Relaxed structures from a DFT study of the Σ33 (441)[1-10] symmetric tilt grain boundary in bcc Ta

They can include metastable forms and reference structures, such as a clean host or a free molecule. Learned potentials proposed many of the starting structures, and made any amorphous part.

One form of the boundary (Ta88), relaxed in r2SCAN:
88
Lattice="4.6737 0 0 2.3369 13.4242 0 0 0 25.5453" pbc="T T T"
Ta 4.674 8.38 0.015
Ta 2.337 6.691 0.298
Ta 4.674 5.003 0.634
Ta 2.337 3.379 0.766
Ta 4.674 1.724 0.916
Ta 2.337 0.121 1.11
Ta 2.337 11.996 1.418
Ta 4.674 10.403 1.807
Ta 2.337 8.738 2.222
Ta 4.674 7.104 2.565
Ta 2.337 5.486 2.848
Ta 4.674 3.824 3.064
Ta 2.337 2.162 3.227
Ta 4.674 0.549 3.448
Ta 4.674 12.358 3.786
Ta 2.337 10.718 4.112
Ta 4.674 9.093 4.553
Ta 2.337 7.48 4.886
Ta 4.674 5.897 5.162
Ta 2.337 4.236 5.332
Ta 4.674 2.612 5.479
Ta 2.337 0.962 5.776
Ta 2.337 12.695 5.952
Ta 4.674 11.289 6.456
Ta 2.337 9.656 6.723
Ta 4.674 7.837 7.311
Ta 4.674 4.477 7.63
Ta 2.337 6.111 7.56
Ta 4.674 1.094 7.802
Ta 2.337 2.825 7.802
Ta 2.337 11.881 8.907
Ta 2.337 8.554 9.042
Ta 4.674 10.333 8.968
Ta 2.337 0.185 9.172
Ta 4.674 2.622 9.886
Ta 2.337 4.328 9.995
Ta 4.674 5.869 10.057
Ta 2.337 7.004 11.094
Ta 4.674 8.687 11.068
Ta 2.337 10.323 11.264
Ta 4.674 0.185 11.399
Ta 4.674 11.947 11.372
Ta 2.337 1.868 11.733
Ta 4.674 3.537 12.341
Ta 2.337 5.044 12.788
Ta 4.674 6.734 13.071
Ta 2.337 8.421 13.407
Ta 4.674 10.045 13.539
Ta 2.337 11.7 13.689
Ta 4.674 13.303 13.883
Ta 4.674 1.428 14.191
Ta 2.337 3.022 14.58
Ta 4.674 4.687 14.995
Ta 2.337 6.32 15.338
Ta 4.674 7.938 15.621
Ta 2.337 9.6 15.837
Ta 4.674 11.263 15.999
Ta 2.337 12.875 16.22
Ta 2.337 1.067 16.559
Ta 4.674 2.706 16.885
Ta 2.337 4.332 17.326
Ta 4.674 5.944 17.658
Ta 2.337 7.528 17.935
Ta 4.674 9.188 18.105
Ta 2.337 10.812 18.252
Ta 4.674 12.463 18.549
Ta 4.674 0.729 18.724
Ta 2.337 2.135 19.228
Ta 4.674 3.768 19.495
Ta 2.337 5.587 20.084
Ta 4.674 7.313 20.332
Ta 2.337 8.948 20.403
Ta 4.674 10.599 20.575
Ta 2.337 12.33 20.575
Ta 4.674 1.544 21.68
Ta 2.337 3.091 21.741
Ta 4.674 4.87 21.815
Ta 4.674 13.239 21.945
Ta 2.337 10.802 22.659
Ta 2.337 7.555 22.83
Ta 4.674 9.096 22.768
Ta 2.337 4.737 23.841
Ta 4.674 6.42 23.867
Ta 4.674 3.101 24.037
Ta 2.337 1.477 24.145
Ta 2.337 13.24 24.171
Ta 4.674 11.556 24.506
Ta 2.337 9.887 25.114

The cleaved cell (Ta174), relaxed in r2SCAN:
174
Lattice="9.3474 0 0 -2.3369 13.4242 0 0 0 38.2288" pbc="T T F"
Ta 0.025 7.033 6.922
Ta 4.686 7.023 6.924
Ta 7.026 8.637 7.039
Ta 2.357 8.654 7.029
Ta 0.01 10.127 7.303
Ta 4.698 10.132 7.309
Ta 2.352 11.82 7.631
Ta 7.025 11.827 7.634
Ta 0.012 13.408 7.891
Ta 4.69 13.41 7.892
Ta 0.013 1.595 8.147
Ta 4.691 1.599 8.147
Ta 2.354 3.255 8.406
Ta 7.025 3.251 8.41
Ta 0.011 4.796 8.649
Ta 4.695 4.796 8.651
Ta 2.355 6.461 8.774
Ta 7.028 6.458 8.797
Ta 0.016 8.137 9.283
Ta 4.695 8.139 9.28
Ta 2.355 9.765 9.524
Ta 7.029 9.764 9.535
Ta 0.015 11.389 9.795
Ta 4.693 11.392 9.802
Ta 2.352 13.032 10.097
Ta 7.028 13.031 10.108
Ta 2.354 1.229 10.367
Ta 7.026 1.225 10.374
Ta 0.012 2.846 10.644
Ta 4.696 2.85 10.647
Ta 2.354 4.489 10.913
Ta 7.027 4.492 10.937
Ta 0.009 6.089 11.194
Ta 4.699 6.091 11.197
Ta 2.357 7.703 11.47
Ta 7.029 7.705 11.515
Ta 0.012 9.362 11.789
Ta 4.7 9.363 11.796
Ta 2.354 11.001 12.068
Ta 7.029 10.996 12.095
Ta 0.015 12.629 12.37
Ta 4.694 12.626 12.385
Ta 0.017 0.788 12.678
Ta 4.691 0.796 12.667
Ta 2.358 2.397 12.916
Ta 7.028 2.379 12.919
Ta 0.012 4.049 13.165
Ta 4.699 4.059 13.182
Ta 2.36 5.725 13.486
Ta 7.029 5.749 13.561
Ta 0.023 7.374 13.756
Ta 4.692 7.382 13.756
Ta 2.366 9.005 14.033
Ta 7.019 9.02 14.102
Ta 0.009 10.67 14.403
Ta 4.701 10.711 14.414
Ta 2.328 12.278 14.703
Ta 7.059 12.218 14.764
Ta 2.347 0.335 15.065
Ta 7.032 0.277 15.105
Ta 0.006 1.873 15.25
Ta 4.692 1.879 15.26
Ta 2.356 3.535 15.371
Ta 7.019 3.481 15.381
Ta 0.004 5.253 15.603
Ta 4.702 5.3 15.628
Ta 2.366 7.034 16.084
Ta 0.121 8.753 16.265
Ta 4.635 8.792 16.312
Ta 7.052 7.288 16.41
Ta 2.31 10.451 16.599
Ta 7.102 10.33 16.776
Ta 0.016 11.795 17.458
Ta 7.015 13.348 17.529
Ta 7.012 1.54 17.643
Ta 2.355 1.552 17.615
Ta 0.008 3.174 17.645
Ta 2.359 13.358 17.59
Ta 4.688 3.178 17.653
Ta 2.376 4.719 17.697
Ta 7.005 4.757 17.668
Ta 4.668 11.541 17.841
Ta 0.086 6.53 17.95
Ta 4.626 6.595 18.022
Ta 2.867 9.046 18.744
Ta 5.861 9.009 18.815
Ta -0.473 9.073 18.894
Ta 7.081 6.597 19.613
Ta 2.265 6.522 19.688
Ta 7.029 11.549 19.771
Ta -0.022 4.719 19.941
Ta 0.008 1.527 19.982
Ta 4.677 1.554 20.009
Ta 2.336 3.176 19.991
Ta 7.021 3.167 19.968
Ta 4.699 4.751 19.965
Ta -0.007 13.35 20.035
Ta 2.326 11.767 20.129
Ta 4.677 13.344 20.094
Ta 4.598 10.329 20.849
Ta 0.027 10.473 21.057
Ta 4.65 7.292 21.21
Ta 7.063 8.795 21.323
Ta 2.221 8.751 21.365
Ta -0.017 7.027 21.556
Ta 2.344 5.242 22.03
Ta 6.998 5.283 21.995
Ta 0.001 3.504 22.259
Ta 4.674 3.475 22.255
Ta 2.325 1.856 22.367
Ta 7.023 1.859 22.371
Ta -0.014 0.256 22.502
Ta 4.682 0.315 22.556
Ta 4.642 12.207 22.878
Ta 0.022 12.29 22.956
Ta 2.339 10.668 23.236
Ta 6.999 10.697 23.242
Ta 4.672 9.018 23.522
Ta -0.013 9.001 23.598
Ta 2.327 7.37 23.869
Ta 7.003 7.385 23.856
Ta 4.665 5.747 24.082
Ta -0.007 5.708 24.155
Ta 7 4.026 24.42
Ta 2.337 4.016 24.475
Ta -0.012 2.358 24.707
Ta 4.674 2.362 24.718
Ta 2.335 0.79 24.995
Ta 7.007 0.763 24.953
Ta 2.337 12.613 25.275
Ta 7.006 12.617 25.255
Ta 4.671 10.994 25.544
Ta -0.005 10.999 25.572
Ta 6.998 9.368 25.837
Ta 2.338 9.367 25.853
Ta 4.665 7.725 26.107
Ta -0.006 7.726 26.151
Ta 2.337 6.077 26.424
Ta 6.999 6.082 26.386
Ta 0.014 4.441 26.703
Ta 4.65 4.447 26.678
Ta 7.006 2.831 26.954
Ta 2.333 2.822 27.058
Ta 0.012 1.202 27.271
Ta 4.653 1.203 27.282
Ta 4.671 13.013 27.547
Ta -0.002 13.024 27.58
Ta 7.006 11.395 27.835
Ta 2.336 11.396 27.852
Ta -0.004 9.769 28.129
Ta 4.669 9.766 28.118
Ta 2.334 8.122 28.385
Ta 7.001 8.123 28.42
Ta -0.001 6.485 28.66
Ta 4.663 6.484 28.653
Ta 7.003 4.876 28.923
Ta 2.332 4.808 29.149
Ta -0.075 3.179 29.315
Ta 4.735 3.175 29.315
Ta 7.005 1.564 29.528
Ta 2.333 1.593 29.592
Ta -2.321 13.389 29.792
Ta 2.314 13.38 29.799
Ta -0.008 11.765 30.051
Ta 4.677 11.776 30.05
Ta 2.339 10.147 30.312
Ta 6.998 10.165 30.318
Ta -0.05 8.509 30.594
Ta 4.713 8.507 30.584
Ta 7 6.808 30.895
Ta 2.328 7.072 30.886
Ta 0.031 5.33 31.046
Ta 4.628 5.322 31.045
Ta 7.005 3.778 31.307

The cleaved cell (Ta174), relaxed in r2SCAN:
174
Lattice="9.3474 0 0 -2.3369 13.4242 0 0 0 38.2288" pbc="T T F"
Ta 2.339 5.435 6.83
Ta -0.04 6.983 7.09
Ta 4.724 6.969 7.093
Ta 2.347 8.458 7.24
Ta 7.008 8.716 7.252
Ta 0.043 10.153 7.553
Ta 4.641 10.164 7.56
Ta 2.336 11.803 7.828
Ta 7.019 11.791 7.838
Ta 0.006 13.411 8.099
Ta 4.674 13.403 8.103
Ta -0.016 1.598 8.352
Ta 4.698 1.609 8.351
Ta 2.339 3.214 8.62
Ta 7.018 3.233 8.566
Ta 0.064 4.818 8.814
Ta 4.615 4.816 8.821
Ta 7.013 6.447 8.981
Ta 2.342 6.514 9.206
Ta -0.002 8.128 9.49
Ta 4.686 8.129 9.489
Ta 2.341 9.769 9.721
Ta 7.016 9.765 9.763
Ta 0.002 11.402 10.023
Ta 4.68 11.402 10.037
Ta 2.34 13.029 10.311
Ta 7.015 13.033 10.312
Ta 2.343 1.228 10.589
Ta 7.013 1.234 10.576
Ta -0.018 2.843 10.859
Ta 4.699 2.849 10.87
Ta 7.014 4.479 11.095
Ta 2.34 4.483 11.177
Ta -0.025 6.091 11.433
Ta 4.706 6.091 11.438
Ta 2.345 7.722 11.724
Ta 7.014 7.72 11.729
Ta -0.001 9.369 12.012
Ta 4.69 9.371 12.023
Ta 2.341 11.009 12.298
Ta 7.018 11.003 12.314
Ta 0.003 12.637 12.588
Ta 4.678 12.63 12.606
Ta 0.002 0.786 12.895
Ta 4.678 0.8 12.884
Ta 2.342 2.393 13.145
Ta 7.015 2.382 13.128
Ta -0.004 4.042 13.394
Ta 4.686 4.05 13.411
Ta 2.347 5.722 13.727
Ta 7.015 5.749 13.744
Ta 0.004 7.377 13.982
Ta 4.685 7.387 13.984
Ta 2.352 9.013 14.27
Ta 7.008 9.026 14.325
Ta -0.007 10.677 14.62
Ta 4.691 10.712 14.634
Ta 2.316 12.28 14.917
Ta 7.044 12.225 14.984
Ta 2.334 0.339 15.291
Ta 7.019 0.278 15.332
Ta -0.01 1.875 15.472
Ta 4.681 1.88 15.485
Ta 2.342 3.536 15.601
Ta 7.004 3.485 15.596
Ta -0.019 5.254 15.828
Ta 4.699 5.301 15.852
Ta 2.354 7.034 16.314
Ta 0.107 8.754 16.485
Ta 4.625 8.795 16.534
Ta 7.038 7.285 16.631
Ta 2.294 10.455 16.823
Ta 7.092 10.335 16.999
Ta 0.003 11.797 17.692
Ta 2.342 1.556 17.841
Ta 2.346 13.361 17.81
Ta 7.002 13.352 17.752
Ta 6.997 1.544 17.866
Ta -0.006 3.177 17.87
Ta 4.675 3.183 17.878
Ta 2.361 4.724 17.926
Ta 6.989 4.755 17.894
Ta 4.657 11.545 18.064
Ta 0.069 6.528 18.176
Ta 4.615 6.594 18.247
Ta 2.861 9.047 18.965
Ta 5.854 9.011 19.035
Ta -0.483 9.071 19.114
Ta 7.067 6.599 19.839
Ta 2.249 6.524 19.912
Ta 7.017 11.554 19.999
Ta -0.008 1.528 20.208
Ta 4.664 1.552 20.23
Ta 2.323 3.178 20.216
Ta 7.006 3.166 20.193
Ta -0.038 4.718 20.172
Ta 4.686 4.756 20.197
Ta 2.31 11.767 20.348
Ta 4.665 13.343 20.318
Ta -0.021 13.352 20.259
Ta 4.584 10.331 21.068
Ta 0.014 10.469 21.276
Ta 4.632 7.308 21.418
Ta 7.051 8.799 21.541
Ta 2.202 8.753 21.582
Ta -0.033 7.027 21.779
Ta 6.988 5.277 22.225
Ta 2.322 5.236 22.258
Ta -0.016 3.498 22.489
Ta 4.66 3.463 22.472
Ta 2.309 1.856 22.595
Ta 7.012 1.852 22.594
Ta -0.023 0.256 22.732
Ta 4.669 0.313 22.784
Ta 4.634 12.203 23.099
Ta 0.007 12.287 23.172
Ta 2.321 10.67 23.455
Ta 6.989 10.695 23.464
Ta 4.653 9.019 23.743
Ta -0.029 8.997 23.828
Ta 2.302 7.369 24.082
Ta 6.99 7.385 24.073
Ta 4.649 5.745 24.257
Ta -0.027 5.704 24.386
Ta 2.324 4.022 24.706
Ta 6.987 4.026 24.652
Ta -0.017 2.365 24.94
Ta 4.663 2.355 24.937
Ta 2.321 0.787 25.216
Ta 7.001 0.762 25.175
Ta 2.325 12.611 25.504
Ta 6.997 12.614 25.482
Ta -0.017 10.993 25.806
Ta 4.661 10.987 25.759
Ta 2.32 9.359 26.069
Ta 6.981 9.355 26.061
Ta 4.641 7.71 26.312
Ta -0.025 7.704 26.398
Ta 2.303 6.091 26.641
Ta 6.995 6.091 26.603
Ta 4.637 4.467 26.862
Ta 0.005 4.453 26.98
Ta 7.005 2.82 27.153
Ta 2.312 2.821 27.285
Ta -0.003 1.224 27.511
Ta 4.651 1.195 27.494
Ta -0.013 13.018 27.803
Ta 4.661 13.001 27.754
Ta 2.326 11.385 28.077
Ta 6.991 11.389 28.059
Ta 4.662 9.75 28.341
Ta -0.011 9.756 28.329
Ta 2.33 8.123 28.585
Ta 7 8.114 28.627
Ta 4.649 6.494 28.876
Ta 6.958 4.864 29.096
Ta 0.037 6.458 29.102
Ta 2.382 4.81 29.288
Ta -0.056 3.249 29.544
Ta 4.686 3.174 29.528
Ta 7.01 1.558 29.715
Ta 2.297 1.565 29.804
Ta -2.33 13.397 30.002
Ta 2.302 13.4 30.008
Ta -0.018 11.758 30.267
Ta 4.652 11.78 30.262
Ta 6.943 10.155 30.539
Ta 2.374 10.113 30.556
Ta 4.706 8.444 30.823
Ta -0.023 8.721 30.832
Ta 7.058 6.805 31.002
Ta 2.255 6.998 30.999
Ta 4.656 5.393 31.319
Ta 6.778 3.685 31.399
